Relaxed structures from a DFT study of gaseous CuMe; name: methylcopper

They can include metastable forms and fragments. An ion may have rearranged or come apart. Learned potentials proposed many of the starting structures.

The cation of CuMe (1 C, 1 Cu and 3 H atoms, charge +1, doublet), relaxed in ωB97X-D3(BJ):
5
pbc="F F F"
Cu -0.688 0.454 -1.51
C 0.111 -0.073 0.243
H 0.078 -1.16 0.164
H 1.094 0.392 0.167
H -0.595 0.387 0.936

The anion of CuMe (1 C, 1 Cu and 3 H atoms, charge -1, doublet), relaxed in ωB97X-D3(BJ):
5
pbc="F F F"
Cu -0.709 0.48 -1.596
C 0.062 -0.042 0.139
H 0.134 -1.135 0.225
H 1.071 0.375 0.262
H -0.558 0.322 0.971
